Relaxed structures from a DFT study of atomic H adsorbed on Ni/Si-terminated NiSi(111) precovered with 2.6 H per nm²

They can include metastable forms and reference structures, such as a clean host or a free molecule. Learned potentials proposed many of the starting structures, and made any amorphous part.

A slab (H5Ni56Si64), relaxed in rev-vdW-DF2 with the first 68 atoms held:
125
Lattice="12.7812 0 0 -2.3901 12.0786 0 0 0 22.5" pbc="T T F"
Si 12.391 1.375 6
Si 5.402 4.395 6
Si 11.195 7.415 6
Si 4.207 10.434 6
Ni 7.761 0.351 6.214
Ni 0.773 3.371 6.214
Ni 6.566 6.391 6.214
Ni -0.422 9.41 6.214
Si 2.795 2.331 6.349
Si 8.588 5.351 6.349
Si 1.6 8.37 6.349
Si 7.393 11.39 6.349
Si 8.068 2.721 6.425
Si 1.08 5.741 6.425
Si 6.873 8.76 6.425
Si -0.115 11.78 6.425
Ni 10.09 1.681 6.56
Ni 3.102 4.701 6.56
Ni 8.895 7.721 6.56
Ni 1.907 10.74 6.56
Si 5.46 0.657 6.774
Si 11.253 3.677 6.774
Si 4.265 6.697 6.774
Si 10.058 9.716 6.774
Ni 4.741 2.824 7.511
Ni 10.534 5.844 7.511
Ni 3.546 8.863 7.511
Ni 9.339 11.883 7.511
Ni 1.213 1.257 7.78
Ni 7.007 4.277 7.78
Ni 0.018 7.296 7.78
Ni 5.811 10.316 7.78
Si 7.483 0.404 8.517
Si 0.494 3.424 8.517
Si 6.288 6.443 8.517
Si -0.701 9.463 8.517
Ni 8.646 2.4 8.731
Ni 1.658 5.42 8.731
Ni 7.451 8.439 8.731
Ni 0.463 11.459 8.731
Si 10.668 1.36 8.866
Si 3.16 1.75 8.942
Si 3.68 4.379 8.866
Si 8.953 4.77 8.942
Si 9.473 7.399 8.866
Si 1.965 7.789 8.942
Si 2.485 10.419 8.866
Si 7.758 10.809 8.942
Ni 5.182 0.71 9.077
Ni 10.975 3.73 9.077
Ni 3.987 6.749 9.077
Ni 9.78 9.769 9.077
Si 6.345 2.706 9.291
Si -0.643 5.725 9.291
Si 5.15 8.745 9.291
Si -1.838 11.765 9.291
Ni -0.167 1.853 10.028
Ni 5.627 4.873 10.028
Ni -1.362 7.892 10.028
Ni 4.432 10.912 10.028
Ni 9.087 0.286 10.297
Ni 2.099 3.305 10.297
Ni 7.892 6.325 10.297
Ni 0.903 9.345 10.297
Si 8.368 2.453 11.033
Si 1.38 5.472 11.033
Si 7.173 8.492 11.033
Si 0.185 11.512 11.033
Ni 3.709 1.449 11.283
Ni 9.516 4.457 11.278
Ni 2.528 7.485 11.26
Ni 8.32 10.517 11.288
Si 5.741 0.376 11.432
Si 11.018 0.809 11.421
Si 11.545 3.4 11.399
Si 4.548 6.412 11.427
Si 10.335 9.428 11.428
Si 4.036 3.812 11.46
Si 9.829 6.825 11.46
Si 2.837 9.851 11.466
Ni 6.054 2.74 11.584
Ni -0.933 5.764 11.585
Ni 4.856 8.782 11.581
Ni -2.131 11.797 11.565
Si 1.419 1.718 11.789
Si 7.223 4.739 11.762
Si 0.246 7.754 11.757
Si 6.026 10.779 11.765
Ni 7.69 0.884 12.586
Ni 0.702 3.899 12.561
Ni 6.486 6.92 12.575
Ni -0.495 9.931 12.563
Ni 2.943 5.369 12.825
Ni 8.73 8.367 12.831
Ni 1.736 11.408 12.838
Ni 9.961 2.35 12.866
Ni 11.459 0.338 13.568
Si 3.349 1.376 13.684
Ni 4.491 3.45 13.672
Si 9.131 4.393 13.667
Ni 10.283 6.46 13.673
Si 2.169 7.41 13.66
Ni 3.292 9.49 13.678
Si 7.921 10.38 13.678
Si 6.432 2.331 13.948
Ni 6.802 4.605 13.925
Si -0.546 5.353 13.949
Ni -0.173 7.618 13.92
Si 5.235 8.369 13.946
Ni 5.603 10.641 13.93
Si -1.734 11.374 13.913
Ni 0.997 1.602 13.996
Si 11.877 2.873 13.99
Si 4.873 5.827 14.003
Si 10.671 8.832 13.996
Si 3.677 11.866 14.002
Si 9.282 0.564 14.268
Si 2.28 3.618 14.273
Si 8.065 6.619 14.272
Si 1.074 9.634 14.266
H 0.014 2.232 15.214
H 9.034 0.861 15.722
H 2.038 3.976 15.714
H 7.797 6.925 15.72
H 0.799 9.937 15.714

A slab (H4Ni56Si64), relaxed in rev-vdW-DF2 with the first 68 atoms held:
124
Lattice="12.7812 0 0 -2.3901 12.0786 0 0 0 22.5" pbc="T T F"
Si 12.391 1.375 6
Si 5.402 4.395 6
Si 11.195 7.415 6
Si 4.207 10.434 6
Ni 7.761 0.351 6.214
Ni 0.773 3.371 6.214
Ni 6.566 6.391 6.214
Ni -0.422 9.41 6.214
Si 2.795 2.331 6.349
Si 8.588 5.351 6.349
Si 1.6 8.37 6.349
Si 7.393 11.39 6.349
Si 8.068 2.721 6.425
Si 1.08 5.741 6.425
Si 6.873 8.76 6.425
Si -0.115 11.78 6.425
Ni 10.09 1.681 6.56
Ni 3.102 4.701 6.56
Ni 8.895 7.721 6.56
Ni 1.907 10.74 6.56
Si 5.46 0.657 6.774
Si 11.253 3.677 6.774
Si 4.265 6.697 6.774
Si 10.058 9.716 6.774
Ni 4.741 2.824 7.511
Ni 10.534 5.844 7.511
Ni 3.546 8.863 7.511
Ni 9.339 11.883 7.511
Ni 1.213 1.257 7.78
Ni 7.007 4.277 7.78
Ni 0.018 7.296 7.78
Ni 5.811 10.316 7.78
Si 7.483 0.404 8.517
Si 0.494 3.424 8.517
Si 6.288 6.443 8.517
Si -0.701 9.463 8.517
Ni 8.646 2.4 8.731
Ni 1.658 5.42 8.731
Ni 7.451 8.439 8.731
Ni 0.463 11.459 8.731
Si 10.668 1.36 8.866
Si 3.16 1.75 8.942
Si 3.68 4.379 8.866
Si 8.953 4.77 8.942
Si 9.473 7.399 8.866
Si 1.965 7.789 8.942
Si 2.485 10.419 8.866
Si 7.758 10.809 8.942
Ni 5.182 0.71 9.077
Ni 10.975 3.73 9.077
Ni 3.987 6.749 9.077
Ni 9.78 9.769 9.077
Si 6.345 2.706 9.291
Si -0.643 5.725 9.291
Si 5.15 8.745 9.291
Si -1.838 11.765 9.291
Ni -0.167 1.853 10.028
Ni 5.627 4.873 10.028
Ni -1.362 7.892 10.028
Ni 4.432 10.912 10.028
Ni 9.087 0.286 10.297
Ni 2.099 3.305 10.297
Ni 7.892 6.325 10.297
Ni 0.903 9.345 10.297
Si 8.368 2.453 11.033
Si 1.38 5.472 11.033
Si 7.173 8.492 11.033
Si 0.185 11.512 11.033
Ni 9.521 4.447 11.237
Ni 2.536 7.484 11.244
Ni 3.721 1.445 11.266
Ni 8.322 10.503 11.251
Si 5.744 0.372 11.43
Si 11.547 3.386 11.425
Si 4.555 6.415 11.411
Si 10.325 9.423 11.443
Si 11.031 0.777 11.463
Si 4.038 3.806 11.466
Si 9.821 6.819 11.464
Si 2.837 9.856 11.47
Ni -2.134 11.788 11.546
Ni 6.056 2.738 11.579
Ni -0.926 5.756 11.577
Ni 4.855 8.791 11.575
Si 0.257 7.747 11.742
Si 1.431 1.714 11.766
Si 7.227 4.745 11.792
Si 6.041 10.777 11.761
Ni 6.491 6.931 12.544
Ni 7.69 0.885 12.586
Ni 0.705 3.913 12.581
Ni -0.552 9.932 12.659
Ni 9.937 2.315 12.827
Ni 2.96 5.381 12.823
Ni 1.737 11.409 12.846
Ni 8.741 8.368 12.868
Si 9.175 4.336 13.631
Si 2.19 7.423 13.646
Ni 11.54 0.422 13.674
Si 3.371 1.405 13.661
Ni 4.521 3.476 13.68
Ni 10.299 6.432 13.668
Ni 3.296 9.508 13.684
Si 7.987 10.426 13.659
Si -1.572 11.571 13.846
Ni 1.049 1.705 13.944
Si 6.466 2.358 13.946
Ni -0.147 7.575 13.89
Si 5.221 8.368 13.937
Ni 5.629 10.637 13.92
Si 11.857 2.817 14.001
Ni 6.841 4.638 13.987
Si -0.55 5.326 13.963
Si 4.894 5.845 14.01
Si 3.692 11.869 13.994
Si 10.669 8.741 14.102
Si 8.105 6.541 14.216
Si 9.298 0.552 14.264
Si 2.305 3.673 14.282
Si 1.073 9.621 14.279
H 10.47 9.316 15.482
H 9.041 0.848 15.717
H 2.055 4.016 15.727
H 0.825 9.892 15.738
